Relaxed structures from a DFT study of a free-standing (10-10) film of 2 cation layers cut from hexagonal (P-3m1) La2O3; indexed on a 3.9 × 3.9 × 6.1 Å cell, bare

They can include metastable forms, forms that only their symmetry keeps from distorting, and reference structures, such as a clean host or a free molecule. Many lattices were held, and may come from another functional. Learned potentials proposed many of the starting structures, and made any amorphous part.

A film (4 La and 6 O atoms), relaxed in r2SCAN+rVV10:
10
Lattice="3.9274 0 0 0 6.0785 0 0 0 21.2" pbc="T T F"
O 2.108 4.008 7.024
La 0.176 4.78 7.656
O 1.853 0.156 9.273
O 0.002 3.792 9.76
La 3.859 1.476 10.191
La 1.95 4.597 11.009
O 1.88 2.282 11.439
O 0.029 5.917 11.927
La 1.706 1.294 13.543
O 3.7 2.064 14.176

A film (4 La and 6 O atoms), relaxed in r2SCAN+rVV10:
10
Lattice="3.9274 0 0 0 6.0785 0 0 0 20" pbc="T T F"
O 0.752 5.911 6.983
La 2.715 4.812 7.222
O 2.714 2.975 8.61
La 0.751 1.356 9.091
O 2.715 6.001 9.122
O 0.75 2.964 10.878
La 2.714 4.398 10.91
O 0.751 6.018 11.39
La 0.75 1.778 12.778
O 2.714 2.878 13.017
